Relaxed surfaces of B2ZnO4 (R-3)

Miller indices refer to the conventional cell with roughly a = 12.3 Å, c = 8.2 Å. A slab's termination, or an adsorbate's site, needn't be the most stable one. Unless it was free, the lattice is the bulk crystal's, which may come from another functional.

A (0001) slab (48 B, 96 O and 24 Zn atoms), relaxed in r2SCAN:
168
Lattice="12.288 0 0 6.144 10.6417 0 0 0 24.0856" pbc="T T F"
O 8.139 0.399 7.096
O 2.42 3.393 7.096
O 7.873 6.85 7.096
O 12.42 3.054 7.17
O 8.723 9 7.17
O 15.721 9.229 7.17
Zn 12.713 5.121 7.313
Zn 10.366 7.713 7.313
Zn 13.784 8.45 7.313
O 10.88 5.892 7.5
O 14.033 6.477 7.5
O 11.95 8.915 7.5
B 7.607 1.558 7.634
O 4.263 2.061 7.58
B 13.644 2.644 7.562
O 8.371 2.662 7.58
B 3.69 3.274 7.634
B 7.135 5.809 7.634
O 5.797 5.919 7.58
B 7.756 8.145 7.562
B 15.464 10.494 7.562
Zn 11.018 2.332 8.348
Zn 17.047 8.375 8.348
Zn 8.799 10.575 8.348
O 6.458 1.495 8.384
O 4.21 4.301 8.384
O 7.764 4.845 8.384
O 10.144 0.505 8.516
O 1.509 1.605 8.516
O 6.779 8.532 8.516
O 4.57 0.016 8.639
B 5.004 1.396 8.619
B 8.577 3.635 8.619
O 9.989 3.95 8.639
B 4.851 5.611 8.619
O 3.873 6.675 8.639
B 10.723 5.249 8.774
B 14.668 6.662 8.774
B 11.472 9.372 8.774
O 12.141 4.879 9.255
O 14.281 8.075 9.255
O 10.442 8.33 9.255
O 14.353 5.746 9.87
O 10.088 5.98 9.87
O 12.423 9.557 9.87
O 4.7 2.094 9.968
B 13.412 2.119 9.962
O 8.125 3.024 9.968
O 13.95 3.478 10.008
O 5.607 5.524 9.968
O 8.325 7.463 10.008
B 7.417 8.609 9.962
O 14.588 10.342 10.008
B 16.035 10.556 9.962
O 11.974 2.158 10.089
O 16.72 9.29 10.089
O 8.17 9.835 10.089
Zn 7.264 1.231 10.184
Zn 3.578 3.735 10.184
B 13.257 4.799 10.163
Zn 7.59 5.675 10.184
B 9.816 7.403 10.163
B 13.791 9.081 10.163
O 10.236 0.873 10.983
O 1.782 1.341 10.983
O 6.414 8.428 10.983
B 2.416 0.042 11.22
B 11.044 2.072 11.22
B 4.972 8.528 11.22
O 3.883 0.269 11.303
B 4.653 1.519 11.301
O 10.114 3.228 11.303
B 8.646 3.27 11.301
B 5.133 5.852 11.301
O 4.435 7.145 11.303
Zn 10.877 4.988 11.372
Zn 14.818 6.926 11.372
Zn 11.169 9.37 11.372
O 12.811 5.059 11.563
O 10.264 7.659 11.563
O 13.789 8.565 11.563
O 6.078 1.192 11.735
O 8.217 4.668 11.735
O 4.137 4.782 11.735
O 8.151 2.312 12.35
O 4.071 2.426 12.35
O 6.21 5.903 12.35
O 11.765 2.035 12.523
O 16.931 9.171 12.523
O 8.168 10.077 12.523
Zn 9.758 0.169 12.714
Zn 1.411 2.107 12.714
Zn 7.263 8.366 12.714
B 7.155 1.242 12.785
B 3.642 3.824 12.785
O 14.462 3.866 12.783
B 7.635 5.575 12.785
O 8.405 6.826 12.783
O 13.996 10.591 12.783
B 13.532 5.023 12.865
B 9.872 7.053 12.865
B 13.46 9.208 12.865
O 10.506 5.754 13.102
O 14.34 6.221 13.102
O 12.018 9.308 13.102
Zn 4.698 1.419 13.902
B 11.319 2.295 13.923
Zn 8.71 3.359 13.902
Zn 5.024 5.863 13.902
B 16.929 8.655 13.923
B 8.616 10.333 13.923
O 12.602 4.936 13.997
O 10.262 7.901 13.997
O 14 8.446 13.997
O 6.681 1.57 14.117
O 10.626 3.616 14.077
O 4.163 4.071 14.117
O 7.588 5.001 14.117
B 11.164 4.976 14.123
B 14.685 7.18 14.123
O 16.131 7.394 14.077
B 11.015 9.127 14.123
O 10.107 10.273 14.077
O 2.2 1.114 14.216
O 10.223 1.348 14.216
O 6.009 8.179 14.216
O 12.435 2.216 14.831
O 7.99 9.406 14.831
O 16.439 9.661 14.831
B 9.908 0.433 15.311
B 1.565 1.845 15.311
B 6.959 8.364 15.311
O 8.415 0.419 15.446
O 2.299 3.145 15.446
O 7.718 7.078 15.446
B 7.437 1.484 15.466
B 3.711 3.459 15.466
B 7.284 5.699 15.466
O 10.779 5.49 15.569
O 14.432 6.59 15.569
O 11.653 9.204 15.569
O 4.524 2.249 15.702
O 8.078 2.793 15.702
Zn 13.558 4.762 15.737
O 5.83 5.599 15.702
Zn 9.633 7.161 15.737
Zn 13.673 9.361 15.737
O 6.491 1.175 16.505
B 5.153 1.285 16.452
B 8.598 3.82 16.452
O 3.917 4.433 16.505
B 10.932 4.45 16.524
O 8.025 5.033 16.505
B 4.681 5.536 16.452
B 15.256 7.242 16.524
B 10.676 9.591 16.524
O 10.543 0.618 16.586
O 1.408 1.202 16.586
O 6.482 8.821 16.586
Zn 11.862 1.974 16.773
Zn 16.936 9.286 16.773
Zn 8.066 10.023 16.773
O 12.156 4.04 16.915
O 14.999 8.507 16.915
O 9.709 8.736 16.915
O 4.415 0.245 16.989
O 9.868 3.701 16.989
O 4.149 6.696 16.989

A (10-10) slab (36 B, 72 O and 18 Zn atoms), relaxed in r2SCAN:
126
Lattice="8.1134 0 0 0 12.288 0 0 0 26.4048" pbc="T T F"
O 3.407 8.923 7.126
Zn 1.709 8.834 7.843
O 0.711 10.492 7.881
O 0.51 2.303 8.106
B 4.298 8.979 8.082
O 1.654 4.382 8.249
O 5.252 10.032 8.176
B 0.586 3.629 8.492
Zn 7.159 9.838 8.629
O 1.565 0.225 8.865
O 7.841 8.012 8.921
B 1.01 11.23 9.014
B 0.586 1.35 9.111
O 4.403 8.039 9.157
O 7.418 0.611 9.295
O 7.629 4.093 9.307
O 2.058 7.549 9.336
O 5.143 12.252 9.256
B 4.977 10.764 9.49
B 6.141 0.836 9.589
Zn 3.233 0.314 9.81
B 0.683 7.581 9.927
Zn 6.176 7.678 9.93
O 3.623 10.66 9.904
Zn 1.989 4.999 9.956
O 6.074 5.724 10.042
O 3.728 5.88 10.002
B 3.365 7.355 9.964
O 0.69 10.729 10.222
O 5.776 1.977 10.308
B 7.444 5.114 10.286
B 4.859 5.158 10.303
O 0.995 1.999 10.438
O 0.371 6.18 10.385
O 5.998 10.196 10.363
O 3.374 1.956 10.855
O 4.714 3.986 11.035
O 0.688 8.473 11.111
B 4.709 2.473 11.161
Zn 7.449 2.576 11.199
B 1.999 2.435 11.378
O 3.389 7.814 11.36
B 0.626 9.937 11.43
O 2.037 3.898 11.608
O 7.385 4.424 11.592
Zn 3.489 9.73 11.571
O 6.084 8.277 11.774
B 6.186 9.773 11.774
O 7.495 10.203 12.184
O 1.799 10.273 12.27
O 5.044 2.142 12.596
O 2.378 6.057 12.644
Zn 0.768 7.226 12.569
O 5.067 10.301 12.649
O 1.741 1.812 12.672
B 3.408 7.127 12.689
O 7.179 6.382 12.841
O 7.438 1.509 12.864
B 1.996 4.633 12.908
Zn 4.681 4.664 12.931
B 7.436 4.955 12.942
B 6.108 7.361 12.936
O 4.76 6.619 12.979
O 3.354 11.813 13.426
B 0.678 1.189 13.462
Zn 3.433 1.48 13.474
B 6.118 1.511 13.497
O 0.675 4.635 13.541
B 2.006 11.071 13.469
O 0.935 12.05 13.564
O 6.373 4.332 13.733
B 4.705 11.305 13.716
O 5.735 0.087 13.761
O 3.069 4.002 13.809
O 3.047 8.131 13.756
Zn 7.345 11.206 13.836
O 6.314 8.159 14.135
O 0.619 8.229 14.221
B 1.928 8.658 14.631
O 2.029 10.155 14.631
O 0.728 1.719 14.812
O 6.076 2.246 14.797
Zn 4.625 8.702 14.833
B 6.114 3.709 15.027
B 7.488 8.495 14.975
O 4.724 10.618 15.045
Zn 0.664 3.568 15.205
B 3.405 3.671 15.244
O 7.426 9.959 15.294
O 3.4 2.158 15.37
O 4.739 4.188 15.55
O 7.118 4.145 15.967
O 2.115 8.236 16.042
O 7.742 12.252 16.02
B 0.67 1.03 16.118
B 3.254 0.986 16.101
O 2.337 4.167 16.096
O 7.424 7.703 16.183
O 4.385 0.264 16.403
O 2.039 0.42 16.363
Zn 6.124 1.145 16.449
B 4.748 11.077 16.441
O 4.49 7.771 16.501
Zn 1.937 10.754 16.475
B 7.43 10.851 16.478
Zn 4.88 5.83 16.595
B 1.972 5.308 16.816
B 3.136 7.668 16.915
O 0.485 2.051 17.098
O 0.695 5.533 17.11
O 2.971 6.18 17.149
O 6.056 10.883 17.069
O 3.711 10.393 17.247
B 7.528 4.794 17.294
B 7.104 7.202 17.391
O 6.548 5.919 17.539
O 0.273 10.42 17.484
Zn 0.955 8.594 17.776
B 7.528 2.515 17.913
O 6.459 1.762 18.156
O 2.861 8.4 18.228
O 7.604 3.841 18.299
B 3.816 9.453 18.323
O 7.403 7.94 18.524
Zn 6.404 9.598 18.562
O 4.706 9.509 19.279
